Relaxed point defects in CaTa4O11 (P6322)

Each is one defect in a periodic cell, named by the atoms that it adds and removes. Nearby atoms may have rearranged, and its site needn't be the most stable one. Unless it was free, the lattice is the bulk crystal's, which may come from another functional.

One interstitial F atom (Ca6FO66Ta24, charge +3), loosely relaxed in r2SCAN:
97
Lattice="9.3324 5.388 0 0 10.7761 0 0 0 12.2868" pbc="T T T"
Ta 7.018 5.379 0.03
Ta 4.146 7.192 0.002
Ta 7.295 8.874 0.017
O 5.55 9.663 0.007
O 7.864 10.816 0.021
Ta 7.361 12.773 0.038
O 8.464 14.73 0.036
O 2.458 4.223 0.148
O 0.042 3.531 0.4
O 3.147 8.96 0.379
O 6.154 3.566 0.621
O 2.216 3.483 1.381
O 3.534 3.164 1.844
O 0.589 5.645 1.921
O 6.817 5.693 1.935
O 4.594 7.384 1.887
O 1.03 8.382 1.888
O 7.225 8.447 1.912
O 3.631 11.098 1.886
O 7.76 12.771 1.943
F 1.183 1.541 2.094
Ta 0.041 7.136 3.084
Ta 6.192 7.192 3.085
Ca 3.101 8.865 3.06
Ca 9.256 8.972 3.141
Ca 6.405 14.437 3.155
Ta 3.08 12.329 3.274
O 4.698 12.747 4.098
O 2.016 2.915 4.181
O 5.603 5.678 4.204
O 7.778 7.402 4.229
O 5.178 8.44 4.234
O 8.734 11.049 4.24
O 8.393 13.836 4.219
O 1.614 7.384 4.253
O 2.482 10.872 4.273
O 6.198 14.331 5.62
O 9.296 8.911 5.71
O 3.118 8.916 5.832
Ta 1.945 3.35 6.137
O 3.878 3.905 6.096
Ta 5.308 5.345 6.112
O 7.752 5.323 6.129
O 3.785 6.512 6.139
Ta 8.169 7.244 6.14
O 4.757 10.797 6.097
O 7.037 12.164 6.139
Ta 8.181 14.141 6.124
O 0.743 1.284 6.159
O 1.494 5.291 6.155
Ta 2.009 7.234 6.169
Ta 5.144 8.906 6.151
O 0.712 9.401 6.197
O 7.009 9.455 6.172
Ta 2.145 10.666 6.242
Ta 8.492 10.748 6.15
Ta 5.091 12.727 6.167
O 6.167 7.161 6.522
O 3.09 12.478 6.536
O 0.016 7.14 6.616
O 5.625 5.061 8.026
O 5.238 13.061 8.042
O 1.563 3.26 8.056
O 2.134 7.656 8.089
O 8.279 7.676 8.061
O 4.721 8.735 8.064
O 2.485 10.439 8.108
O 8.728 10.446 8.105
O 7.84 14.124 8.084
Ca 3.068 12.505 9.143
Ca 0.025 7.16 9.194
Ca 6.203 7.164 9.202
Ta 3.128 8.913 9.224
Ta 9.286 8.939 9.18
Ta 6.277 14.371 9.153
O 4.508 3.374 10.256
O 0.957 2.204 10.376
O 0.69 4.977 10.393
O 6.745 5.05 10.395
O 4.134 7.695 10.402
O 1.526 8.707 10.37
O 7.748 8.719 10.406
O 3.681 10.483 10.373
O 7.128 13.114 10.408
O 9.299 12.591 11.765
O 3.041 1.823 11.92
O 6.178 7.217 11.934
Ta 4.376 3.321 12.09
Ta 1.003 1.812 12.204
O 4.703 5.303 12.224
O 2.256 6.707 12.25
Ta 0.698 5.436 12.264
O 8.524 6.611 12.261
Ta 1.123 8.808 12.273
O 1.495 10.714 12.251
Ta 3.971 10.766 12.251
O 5.385 12.244 12.259

One interstitial F atom (Ca6FO66Ta24, atomic moments summing to 0.9 μB), loosely relaxed in r2SCAN:
97
Lattice="9.3324 5.388 0 0 10.7761 0 0 0 12.2868" pbc="T T T"
Ta 1.035 1.825 0.046
O 4.7 5.412 0.002
Ta 4.218 7.362 0.004
Ta 1.092 8.786 0.006
O 1.488 10.744 0.024
O 8.544 14.822 -0.001
O 0.012 3.56 0.416
O 3.085 9.004 0.435
O 6.205 14.337 0.388
O 1.946 2.495 1.755
O 4.209 3.055 1.913
O 0.587 5.653 1.909
O 6.797 5.686 1.897
O 4.597 7.415 1.926
O 0.985 8.416 1.925
O 7.191 8.436 1.897
O 3.664 11.079 1.91
O 7.73 12.782 1.91
F 0.253 1.362 2.027
Ca 9.315 8.903 3.046
Ta 6.207 7.175 3.068
Ca 3.087 8.953 3.065
Ta 9.321 12.526 3.071
Ca 6.286 14.387 3.056
Ta 3.25 12.541 3.157
O 2.101 2.95 4.238
O 5.634 5.66 4.22
O 1.589 7.389 4.229
O 7.772 7.43 4.245
O 5.195 8.431 4.235
O 2.569 11.036 4.23
O 8.738 11.031 4.228
O 4.81 12.789 4.212
O 8.321 13.796 4.228
O 0 3.546 5.728
O 3.111 8.948 5.745
O 6.221 14.347 5.729
O 0.765 1.295 6.138
O 3.883 3.988 6.129
O 1.55 5.337 6.149
Ta 5.331 5.363 6.136
O 7.789 5.36 6.137
O 3.841 6.63 6.138
Ta 1.999 7.28 6.138
Ta 8.201 7.286 6.148
Ta 5.122 8.857 6.147
O 0.757 9.418 6.131
O 4.721 10.769 6.137
Ta 8.212 14.193 6.144
Ta 1.984 3.4 6.157
O 7.003 9.429 6.159
Ta 2.216 10.739 6.151
Ta 8.481 10.744 6.151
O 7.011 12.101 6.171
Ta 5.121 12.705 6.193
O 3.119 12.526 6.547
O 0.008 7.153 6.572
O 6.201 7.162 6.565
O 5.615 5.057 8.046
O 1.597 3.284 8.074
O 2.093 7.694 8.058
O 8.324 7.678 8.062
O 4.69 8.727 8.052
O 8.76 10.44 8.061
O 2.51 10.471 8.057
O 5.208 13.065 8.082
O 7.817 14.109 8.063
Ca 6.198 7.171 9.208
Ta 9.323 8.939 9.234
Ta 3.082 8.955 9.214
Ca 9.323 12.54 9.213
Ta 6.228 14.354 9.223
Ca 3.088 12.549 9.261
O 6.789 5.076 10.34
O 7.699 8.761 10.331
O 0.976 2.302 10.432
O 4.624 3.335 10.373
O 0.576 5.069 10.364
O 4.079 7.705 10.358
O 1.487 8.741 10.363
O 3.666 10.473 10.375
O 7.218 13.073 10.361
O 6.183 7.189 11.825
O 9.307 12.544 11.848
O 3.076 1.811 11.867
O 8.457 6.736 12.092
O 2.424 4.228 12.22
Ta 4.199 3.484 12.273
Ta 0.874 5.379 12.277
Ta 7.045 5.377 12.267
O 2.299 6.795 12.285
Ta 7.341 8.805 12.266
O 5.413 9.391 12.281
O 7.748 10.739 12.282
Ta 3.984 10.779 12.274
O 5.461 12.04 12.267
Ta 7.319 12.678 12.28

One interstitial F atom (Ca6FO66Ta24, charge +2, atomic moments summing to 0.9 μB), loosely relaxed in r2SCAN:
97
Lattice="9.3324 5.388 0 0 10.7761 0 0 0 12.2868" pbc="T T T"
Ta 7.025 5.388 0
O 2.345 6.549 0.006
Ta 4.137 7.207 0.005
Ta 7.328 8.8 0.013
O 5.522 9.548 0.024
O 7.818 10.753 0.003
O 3.089 8.946 0.377
O 6.179 14.332 0.395
O 9.329 8.912 0.479
O 4.228 3.154 1.945
O 0.577 5.627 1.925
O 6.782 5.66 1.91
O 4.577 7.385 1.899
O 1.006 8.404 1.884
O 7.186 8.426 1.93
O 3.622 11.087 1.892
O 7.734 12.798 1.909
F 1.339 1.836 1.967
O 3.062 3.689 2.422
Ta 0.018 7.137 3.04
Ta 6.169 7.172 3.075
Ca 3.08 8.903 3.063
Ca 9.21 8.974 3.132
Ca 6.378 14.416 3.127
Ta 3.104 12.427 3.2
O 5.594 5.652 4.204
O 1.583 7.378 4.221
O 7.769 7.386 4.23
O 5.168 8.422 4.225
O 2.479 10.98 4.241
O 8.699 11.047 4.216
O 4.659 12.751 4.186
O 8.359 13.817 4.203
O 1.923 2.844 4.299
O 9.257 8.921 5.748
O 6.182 14.336 5.655
O 3.099 8.927 5.753
O 3.848 3.943 6.101
O 1.49 5.326 6.131
O 7.774 5.315 6.116
Ta 5.276 5.357 6.112
O 3.781 6.577 6.138
Ta 8.182 7.221 6.137
Ta 1.962 7.278 6.144
Ta 5.109 8.871 6.143
O 0.75 9.369 6.149
O 6.931 9.5 6.135
O 4.639 10.785 6.132
Ta 8.438 10.755 6.119
O 6.986 12.144 6.124
Ta 8.185 14.156 6.104
O 0.728 1.249 6.196
Ta 1.926 3.398 6.172
Ta 2.192 10.7 6.205
Ta 5.068 12.717 6.18
O 6.17 7.154 6.514
O 3.066 12.519 6.613
O 9.311 12.525 6.582
O 5.625 5.054 8.013
O 8.241 7.688 8.043
O 1.538 3.315 8.075
O 2.093 7.665 8.073
O 4.684 8.709 8.052
O 2.477 10.423 8.089
O 8.671 10.466 8.074
O 5.24 13.057 8.057
O 7.845 14.125 8.058
Ca 3.069 12.492 9.108
Ca 0.003 7.145 9.227
Ca 6.175 7.154 9.202
Ta 3.094 8.906 9.225
Ta 9.234 8.979 9.157
Ta 6.293 14.365 9.152
O 4.532 3.357 10.225
O 0.944 2.205 10.295
O 0.579 5.006 10.376
O 6.758 5.065 10.354
O 4.092 7.674 10.385
O 1.495 8.707 10.381
O 7.715 8.701 10.38
O 3.674 10.456 10.374
O 7.199 13.089 10.359
O 0.016 7.162 11.852
O 6.15 7.182 11.891
O 3.081 12.512 11.926
Ta 4.267 3.359 12.042
Ta 1.067 1.939 12.12
O 4.648 5.299 12.237
O 5.405 12.177 12.243
O 2.3 3.899 12.265
Ta 0.825 5.33 12.283
O 8.495 6.722 12.256
Ta 1.056 8.892 12.273
Ta 4.016 10.715 12.26
O 1.416 10.785 12.271
Ta 7.362 12.704 12.278
O 8.482 14.782 12.278

One interstitial F atom (Ca14FO154Ta56, charge -1), relaxed in r2SCAN:
225
Lattice="-6.2216 0 12.2868 -9.3324 -5.388 -12.2868 -3.1108 -16.1641 0" pbc="T T T"
O -10.841 -19.5 -10.372
O -11.845 -15.868 -10.367
O -11.437 -13.105 -10.37
O -10.924 -8.733 -10.361
Ca -12.376 -17.991 -9.207
Ta -12.443 -14.372 -9.215
Ca -9.328 -12.575 -9.213
Ta -9.322 -8.975 -9.218
O -13.956 -19.515 -8.055
O -10.322 -18.546 -8.055
O -13.028 -15.871 -8.065
O -10.85 -14.114 -8.063
O -9.914 -10.474 -8.061
O -7.731 -8.733 -8.059
O -10.329 -7.712 -8.062
O -6.666 -5.078 -8.028
O -12.439 -17.962 -6.567
O -9.341 -12.561 -6.575
O -12.433 -7.183 -6.566
O -6.216 -7.185 -6.55
Ta -10.428 -18.096 -6.188
O -10.9 -16.149 -6.175
O -11.676 -9.451 -6.151
O -8.552 -6.716 -6.155
O -8.562 -4.076 -6.169
Ta -13.55 -19.617 -6.138
Ta -13.311 -16.165 -6.146
O -8.565 -14.791 -6.136
Ta -10.458 -14.225 -6.146
Ta -13.561 -12.706 -6.145
Ta -7.348 -12.719 -6.144
O -11.678 -12.101 -6.144
Ta -10.209 -10.772 -6.144
O -7.758 -10.779 -6.143
Ta -7.335 -8.842 -6.139
Ta -10.435 -7.312 -6.146
O -10.861 -5.387 -6.138
Ta -7.085 -5.371 -6.144
O -8.618 -17.388 -5.995
O -12.452 -14.36 -5.718
O -9.329 -8.979 -5.721
O -6.228 -3.582 -5.639
O -13.454 -19.227 -4.227
O -10.88 -18.205 -4.245
O -13.037 -16.446 -4.227
O -6.775 -16.424 -4.188
O -10.351 -13.827 -4.226
O -13.964 -12.819 -4.227
O -7.747 -12.818 -4.223
O -9.921 -11.069 -4.224
O -13.446 -8.454 -4.232
O -7.233 -8.45 -4.222
O -10.845 -7.435 -4.233
O -4.628 -7.44 -4.223
O -13.027 -5.69 -4.226
O -6.806 -5.694 -4.226
O -4.112 -3.047 -4.159
Ca -15.563 -19.754 -3.06
Ta -12.434 -17.954 -3.085
Ca -12.447 -14.372 -3.066
Ca -6.218 -14.353 -3.055
Ta -9.338 -12.577 -3.067
Ca -9.329 -8.988 -3.074
Ta -12.442 -7.199 -3.077
Ta -6.225 -7.185 -3.069
Ca -6.235 -3.572 -3.07
Ta -3.09 -1.771 -3.046
O -11.43 -19.216 -1.917
O -14.042 -18.199 -1.933
O -11.852 -16.458 -1.916
O -5.614 -16.44 -1.891
O -14.544 -13.831 -1.914
O -8.328 -13.834 -1.907
O -10.927 -12.826 -1.905
O -4.709 -12.818 -1.901
O -14.967 -11.074 -1.914
O -8.748 -11.075 -1.912
O -11.427 -8.465 -1.932
O -5.215 -8.449 -1.913
O -14.047 -7.458 -1.936
O -7.819 -7.432 -1.912
O -11.865 -5.692 -1.933
O -5.638 -5.684 -1.915
O -2.091 -3.046 -1.9
O -4.691 -2.011 -1.897
O -15.557 -19.755 -0.435
O -12.442 -14.377 -0.416
O -6.225 -14.364 -0.405
O -15.552 -8.983 -0.415
O -9.331 -8.989 -0.422
O -3.114 -8.976 -0.417
O -6.219 -3.59 -0.43
O -14.081 -5.392 -0.083
Ta -17.537 -19.624 0.049
Ta -14.453 -18.082 -0.019
O -16.328 -17.473 -0.05
O -10.097 -17.485 -0.005
O -14.018 -16.158 -0.029
Ta -11.569 -16.177 0.006
O -7.798 -16.162 0.021
Ta -5.341 -16.158 0.026
O -16.324 -14.827 0.003
O -10.105 -14.839 0.016
Ta -14.436 -14.23 0.006
Ta -8.22 -14.236 0.011
Ta -11.326 -12.726 0.017
Ta -5.099 -12.715 0.019
O -13.214 -12.125 0.011
O -6.985 -12.102 0.01
Ta -14.673 -10.781 0.003
O -10.905 -10.79 0.008
Ta -8.454 -10.784 0.006
O -4.684 -10.777 0.011
Ta -2.235 -10.774 0
O -13.201 -9.482 -0.006
O -6.991 -9.45 0.008
Ta -11.327 -8.856 -0.01
Ta -5.108 -8.845 0.003
Ta -14.446 -7.316 -0.02
Ta -8.22 -7.328 0.007
Ta -1.995 -7.32 0.003
O -10.097 -6.726 0.007
O -3.878 -6.712 -0.002
Ta -11.567 -5.394 -0.023
O -7.795 -5.393 0.004
Ta -5.345 -5.385 0.002
O -1.577 -5.386 0.008
O -10.109 -4.074 -0.024
O -3.878 -4.056 0.005
Ta -8.226 -3.467 -0.008
Ta -1.994 -3.45 0.01
Ta -5.109 -1.933 0.011
O -0.783 -1.338 0.019
O -3.889 -14.819 0.052
O -12.454 -7.209 0.336
O -12.454 -17.977 0.415
O -15.555 -12.573 0.429
O -9.333 -12.578 0.433
O -3.105 -12.569 0.441
O -6.222 -7.184 0.424
O -3.114 -1.794 0.435
O -12.148 -5.194 1.799
O -14.617 -18.353 1.904
O -11.874 -15.901 1.922
O -5.639 -15.871 1.939
O -14.042 -14.149 1.926
O -7.817 -14.118 1.927
O -11.441 -13.138 1.927
O -5.212 -13.102 1.934
O -14.964 -10.486 1.921
O -8.755 -10.49 1.921
O -10.932 -8.727 1.91
O -4.706 -8.731 1.919
O -14.53 -7.726 1.901
O -8.321 -7.738 1.92
O -5.628 -5.096 1.92
O -7.74 -3.307 1.874
O -5.193 -2.324 1.93
F -10.222 -4.205 2.743
Ta -15.337 -19.802 3.039
Ca -12.475 -18.111 3.061
Ta -12.449 -14.414 3.088
Ta -6.22 -14.359 3.085
Ca -9.342 -12.581 3.083
Ta -9.341 -8.985 3.075
Ca -12.45 -7.188 3.073
Ca -6.226 -7.183 3.075
Ta -6.215 -3.588 3.074
Ca -3.105 -1.791 3.08
O -6.808 -15.867 4.235
O -10.853 -14.141 4.236
O -13.454 -13.128 4.23
O -7.233 -13.104 4.235
O -9.919 -10.488 4.233
O -7.744 -8.741 4.229
O -10.347 -7.732 4.233
O -4.121 -7.719 4.226
O -6.793 -5.096 4.228
O -4.616 -3.342 4.225
O -7.249 -2.358 4.247
O -13.027 -15.898 4.264
O -14.126 -19.175 4.487
O -9.333 -12.577 5.726
O -6.222 -7.187 5.72
O -12.44 -17.947 5.849
Ta -7.097 -16.163 6.148
O -11.682 -12.111 6.142
O -5.45 -12.106 6.146
O -7.757 -10.779 6.15
O -11.678 -9.454 6.149
O -5.457 -9.453 6.137
Ta -7.337 -8.845 6.144
Ta -10.445 -7.327 6.148
O -8.561 -6.727 6.144
Ta -7.098 -5.386 6.141
O -4.646 -5.386 6.144
O -8.559 -4.072 6.148
Ta -4.223 -3.451 6.139
O -5.443 -1.335 6.144
Ta -13.338 -16.158 6.18
O -10.832 -16.16 6.157
O -8.555 -14.83 6.154
Ta -10.447 -14.236 6.154
Ta -7.334 -12.711 6.154
Ta -10.214 -10.785 6.154
O -10.856 -5.387 6.16
Ta -10.446 -3.463 6.227
Ta -7.335 -1.93 6.162
O -12.443 -14.369 6.579
O -6.214 -14.369 6.568
O -9.334 -8.986 6.568
O -6.217 -3.592 6.571
O -10.341 -13.832 8.07
O -7.74 -12.822 8.066
O -9.919 -11.076 8.062
O -7.232 -8.447 8.062
O -6.807 -5.685 8.06
O -7.715 -2.04 8.087
Ta -9.328 -12.585 9.236
Ca -9.336 -8.985 9.216
Ta -6.223 -7.188 9.216
Ca -6.22 -3.603 9.214
O -8.331 -13.819 10.39
O -8.765 -11.057 10.37
O -7.818 -7.427 10.372

One interstitial Fe atom (Ca6FeO66Ta24, charge +2, atomic moments summing to 3.9 μB), loosely relaxed in r2SCAN:
97
Lattice="9.3324 5.388 0 0 10.7761 0 0 0 12.2868" pbc="T T T"
O 4.793 5.436 0.005
O 2.354 6.842 0.007
Ta 7.371 8.891 -0.001
O 5.438 9.42 0.011
Ta 3.99 10.815 0.007
O 5.452 12.126 0.017
Ta 7.346 12.721 0.01
O 7.717 10.804 0.067
O 8.58 14.844 0.187
O 0.06 3.618 0.369
O 6.221 3.605 0.427
O 3.14 9.004 0.481
O 1.458 2.01 1.895
O 4.061 3.067 1.91
O 0.652 5.691 1.9
O 4.715 7.38 1.915
O 7.285 8.398 1.891
O 3.695 11.082 1.921
O 7.819 12.942 1.939
O 7.071 5.581 2.017
O 0.989 8.564 1.98
Fe 8.58 15.04 2.283
Ta 3.047 1.785 3.058
Ca 0.01 3.572 3.074
Ta 0.088 7.065 3.103
Ta 6.273 7.178 3.093
Ca 3.174 8.992 3.089
Ca 5.976 3.562 3.161
O 8.419 14.033 4.1
O 2.084 3.066 4.226
O 5.624 5.687 4.214
O 1.645 7.379 4.202
O 7.865 7.415 4.24
O 5.292 8.443 4.221
O 2.469 11.063 4.21
O 8.723 11.064 4.22
O 4.646 12.779 4.224
O 0.016 3.602 5.743
O 3.132 8.985 5.68
O 6.223 14.352 5.659
Ta 2.031 3.501 6.141
O 3.914 4.071 6.139
O 1.619 5.411 6.146
Ta 5.388 5.396 6.149
O 7.767 5.369 6.149
Ta 5.118 8.835 6.141
O 0.789 9.415 6.147
Ta 2.231 10.775 6.138
O 4.696 10.775 6.129
O 7.013 12.137 6.09
Ta 5.098 12.694 6.124
Ta 8.219 14.218 6.111
O 0.743 1.275 6.161
O 3.926 6.75 6.151
Ta 2.027 7.343 6.158
Ta 8.247 7.313 6.16
O 6.99 9.462 6.161
Ta 8.448 10.764 6.176
O 0.015 7.181 6.505
O 3.105 1.803 6.551
O 6.252 7.188 6.587
O 7.826 14.107 8.023
O 1.609 3.37 8.053
O 5.653 5.081 8.075
O 2.125 7.727 8.06
O 8.345 7.741 8.073
O 4.73 8.763 8.062
O 2.547 10.487 8.051
O 8.749 10.512 8.069
O 5.236 13.083 8.05
Ca 3.113 1.809 9.202
Ta 0.022 3.603 9.211
Ca 0.016 7.206 9.193
Ca 6.249 7.215 9.19
Ta 3.145 9.004 9.2
Ta 6.231 14.334 9.176
O 1.021 2.347 10.371
O 4.662 3.364 10.37
O 0.615 5.133 10.357
O 6.921 5.067 10.351
O 4.13 7.733 10.368
O 1.514 8.767 10.355
O 7.761 8.781 10.377
O 3.698 10.492 10.385
O 7.262 13.127 10.398
O 6.263 7.227 11.838
O 3.088 1.838 11.891
O 0.016 7.193 11.892
O 2.478 4.25 12.244
Ta 0.954 5.401 12.238
Ta 7.001 5.408 12.205
O 8.549 6.685 12.249
Ta 1.201 8.785 12.249
Ta 1.058 1.852 12.259
Ta 4.244 3.465 12.278
Ta 4.288 7.401 12.283
O 1.565 10.74 12.264

One interstitial Fe atom (Ca6FeO66Ta24, charge +4, atomic moments summing to 3.8 μB), loosely relaxed in r2SCAN:
97
Lattice="9.3324 5.388 0 0 10.7761 0 0 0 12.2868" pbc="T T T"
Ta 4.241 3.453 0.007
O 4.822 5.429 0.044
O 2.33 6.874 0.007
Ta 4.29 7.404 0.01
O 5.394 9.379 0.028
Ta 3.934 10.801 0.025
O 5.4 12.111 0.007
O 7.654 10.77 0.105
O 8.649 14.928 0.331
O 0.054 3.628 0.37
O 6.244 14.357 0.38
O 3.114 8.979 0.573
O 1.438 2.007 1.885
O 4.045 3.075 1.906
O 0.659 5.716 1.903
O 4.752 7.327 1.921
O 7.295 8.292 1.872
O 3.681 11.095 1.931
O 7.797 12.954 1.93
O 0.883 8.69 2.027
O 7.252 5.358 2.09
Fe 8.596 14.905 2.193
Ta 3.014 1.791 3.069
Ca 0 3.526 3.067
Ca 3.18 9.041 3.124
Ca 5.903 3.584 3.199
Ta 0.066 6.973 3.152
Ta 6.236 7.249 3.185
O 8.446 14.191 3.928
O 2.063 3.079 4.241
O 5.617 5.713 4.204
O 1.627 7.366 4.153
O 5.304 8.519 4.209
O 8.641 11.029 4.212
O 2.434 11.077 4.207
O 4.616 12.773 4.223
O 7.873 7.442 4.27
O 3.114 8.983 5.632
O 6.236 14.361 5.607
O 0.006 3.629 5.792
Ta 2.046 3.559 6.148
O 1.748 5.441 6.13
O 0.778 9.381 6.124
Ta 2.236 10.774 6.14
O 4.613 10.788 6.146
O 6.986 12.189 6.08
Ta 5.049 12.723 6.116
O 0.711 1.212 6.181
O 3.975 4.04 6.159
Ta 5.431 5.411 6.166
O 7.719 5.36 6.157
O 3.974 6.813 6.15
Ta 8.276 7.288 6.178
Ta 2.019 7.364 6.153
Ta 5.063 8.824 6.192
O 6.897 9.523 6.19
Ta 8.346 10.743 6.207
Ta 8.197 14.199 6.152
O 0 7.147 6.398
O 3.065 1.824 6.568
O 6.267 7.213 6.596
O 2.105 7.725 8.045
O 7.849 14.108 8.009
O 1.6 3.407 8.057
O 5.679 5.077 8.096
O 8.341 7.759 8.081
O 4.722 8.78 8.093
O 2.52 10.472 8.053
O 8.724 10.541 8.072
O 5.248 13.076 8.055
Ca 3.09 1.81 9.194
Ta 0.018 3.609 9.209
Ca 0.009 7.194 9.186
Ca 6.254 7.232 9.201
Ta 3.125 9.008 9.206
Ta 6.201 14.312 9.185
O 1.457 8.777 10.341
O 1.007 2.366 10.376
O 4.667 3.38 10.369
O 6.997 5.019 10.384
O 0.587 5.165 10.363
O 4.08 7.726 10.387
O 7.758 8.788 10.387
O 3.664 10.471 10.398
O 7.262 13.089 10.39
O 6.245 7.213 11.789
O 3.066 1.849 11.892
O 9.314 12.603 11.957
O 2.497 4.292 12.223
Ta 0.961 5.394 12.221
Ta 6.972 5.413 12.194
O 8.528 6.681 12.248
Ta 1.237 8.759 12.211
Ta 1.038 1.842 12.256
Ta 7.355 8.856 12.285
O 1.602 10.726 12.252
Ta 7.281 12.642 12.269

One interstitial Fe atom (Ca6FeO66Ta24, atomic moments summing to 2.1 μB), loosely relaxed in r2SCAN:
97
Lattice="9.3324 5.388 0 0 10.7761 0 0 0 12.2868" pbc="T T T"
Ta 1.123 1.922 0.006
O 2.363 4.082 0.025
Ta 0.885 5.388 0.008
O 4.648 5.409 0.016
Ta 7.111 5.391 0.004
O 2.333 6.744 0.014
O 8.584 6.702 0.013
Ta 4.241 7.338 0.004
Ta 1.122 8.817 -0.001
O 1.57 10.765 0.026
O 8.574 14.827 0.016
O 0.011 3.584 0.425
O 6.235 3.604 0.388
O 3.096 8.973 0.462
Fe 5.619 11.906 1.831
O 1.561 2.044 1.914
O 4.228 2.98 1.885
O 0.557 5.679 1.918
O 6.814 5.7 1.925
O 4.624 7.429 1.929
O 0.918 8.424 1.922
O 7.225 8.475 1.917
O 3.816 11.011 1.997
O 7.514 12.619 2.042
Ta 3.109 1.798 3.111
Ca 0.01 3.597 3.077
Ta 6.227 7.215 3.073
Ca 3.088 8.939 3.098
Ta 9.281 12.556 3.081
Ca 6.235 3.714 3.167
O 2.129 3.098 4.234
O 5.633 5.725 4.245
O 1.547 7.399 4.228
O 7.826 7.447 4.226
O 5.22 8.478 4.221
O 2.511 11.078 4.22
O 8.728 11.051 4.242
O 4.732 12.838 4.245
O 8.312 13.861 4.213
O 0.007 3.598 5.735
O 6.221 3.613 5.73
O 3.102 8.983 5.692
O 0.774 1.331 6.141
O 7.812 5.404 6.132
O 3.877 6.741 6.142
Ta 1.983 7.334 6.143
Ta 8.223 7.333 6.145
Ta 5.102 8.852 6.145
O 0.776 9.446 6.132
O 4.669 10.779 6.15
Ta 8.223 14.255 6.142
Ta 2.003 3.472 6.154
O 3.878 4.084 6.167
O 1.575 5.401 6.161
Ta 5.335 5.408 6.165
O 6.988 9.453 6.157
Ta 2.239 10.784 6.153
Ta 8.451 10.779 6.16
O 6.983 12.101 6.152
Ta 5.116 12.717 6.16
O 3.118 1.805 6.563
O 6.228 7.198 6.566
O 9.32 12.579 6.563
O 7.826 14.161 8.045
O 1.614 3.353 8.072
O 5.647 5.125 8.066
O 2.088 7.726 8.054
O 8.341 7.721 8.062
O 4.697 8.739 8.057
O 2.51 10.481 8.055
O 8.754 10.481 8.075
O 5.223 13.121 8.069
Ta 0.018 3.59 9.221
Ta 6.238 3.606 9.219
Ca 6.228 7.191 9.216
Ta 3.109 8.975 9.22
Ca 3.128 12.57 9.209
Ca 9.328 12.576 9.205
O 4.61 3.402 10.344
O 3.691 10.47 10.343
O 7.246 13.12 10.321
O 1.034 2.329 10.382
O 0.596 5.092 10.381
O 6.83 5.11 10.372
O 4.102 7.705 10.367
O 1.5 8.729 10.372
O 7.756 8.719 10.365
O 6.236 7.181 11.868
O 3.121 12.576 11.902
O 9.327 12.559 11.89
O 5.453 12.102 12.07
Ta 4.231 3.48 12.254
Ta 7.343 8.845 12.274
O 5.433 9.401 12.251
Ta 3.961 10.757 12.275
O 7.741 10.761 12.27
Ta 7.329 12.72 12.254

One interstitial Fe atom (Ca6FeO66Ta24, charge +1, atomic moments summing to 2.9 μB), loosely relaxed in r2SCAN:
97
Lattice="9.3324 5.388 0 0 10.7761 0 0 0 12.2868" pbc="T T T"
Ta 4.252 3.468 0.007
O 4.751 5.421 0.022
O 8.581 6.685 0.001
O 2.361 6.804 0.017
Ta 7.362 8.868 0.006
O 5.451 9.431 0.01
Ta 3.983 10.797 0.007
O 5.452 12.118 0.019
O 7.727 10.791 0.052
O 0.046 3.609 0.389
O 6.241 14.376 0.427
O 3.145 8.992 0.462
O 1.492 2.024 1.906
O 4.102 3.062 1.926
O 0.611 5.707 1.909
O 4.701 7.4 1.922
O 7.278 8.425 1.91
O 3.705 11.077 1.927
O 7.849 12.986 1.872
Fe 8.567 15.109 1.939
O 7.027 5.623 2.03
O 0.985 8.563 1.965
Ta 3.083 1.791 3.072
Ca 0.015 3.589 3.075
Ta 0.05 7.132 3.125
Ta 6.265 7.188 3.092
Ca 3.168 8.993 3.086
Ca 6.069 3.567 3.179
O 2.09 3.062 4.23
O 5.618 5.69 4.217
O 1.636 7.408 4.203
O 7.853 7.435 4.246
O 5.272 8.451 4.231
O 2.496 11.065 4.219
O 8.73 11.066 4.228
O 4.672 12.79 4.237
O 8.345 13.888 4.181
O 0.014 3.599 5.749
O 3.131 8.987 5.698
O 6.216 14.362 5.693
Ta 2.021 3.492 6.146
O 3.895 4.075 6.135
O 1.598 5.411 6.141
Ta 5.366 5.403 6.144
O 7.778 5.376 6.144
O 3.904 6.74 6.147
Ta 5.123 8.848 6.149
O 0.786 9.419 6.136
Ta 2.234 10.777 6.144
O 4.696 10.78 6.146
O 7.008 12.129 6.133
Ta 8.215 14.223 6.134
O 0.749 1.283 6.159
Ta 2.016 7.345 6.158
Ta 8.241 7.315 6.162
O 6.995 9.468 6.165
Ta 8.458 10.773 6.175
Ta 5.104 12.704 6.152
O 0.013 7.185 6.547
O 3.104 1.803 6.554
O 6.246 7.189 6.575
O 7.821 14.123 8.048
O 1.613 3.368 8.061
O 5.631 5.09 8.056
O 2.132 7.725 8.056
O 8.345 7.736 8.073
O 4.737 8.749 8.064
O 2.543 10.485 8.055
O 8.757 10.504 8.076
O 5.213 13.11 8.058
Ca 3.123 1.809 9.213
Ta 0.024 3.603 9.222
Ta 6.23 3.603 9.203
Ca 0.02 7.202 9.207
Ca 6.249 7.194 9.205
Ta 3.149 9 9.21
O 6.842 5.1 10.328
O 1.553 8.74 10.349
O 1.028 2.342 10.376
O 4.651 3.357 10.382
O 0.614 5.115 10.375
O 4.147 7.728 10.373
O 7.765 8.762 10.382
O 3.721 10.495 10.375
O 7.239 13.092 10.366
O 3.108 1.828 11.891
O 0.024 7.176 11.876
O 6.267 7.212 11.863
Ta 7.06 5.388 12.247
O 8.597 14.831 12.18
Ta 1.092 1.878 12.273
O 2.446 4.189 12.282
Ta 0.941 5.396 12.275
Ta 4.286 7.369 12.284
Ta 1.181 8.79 12.254
O 1.589 10.751 12.262
Ta 7.339 12.696 12.256
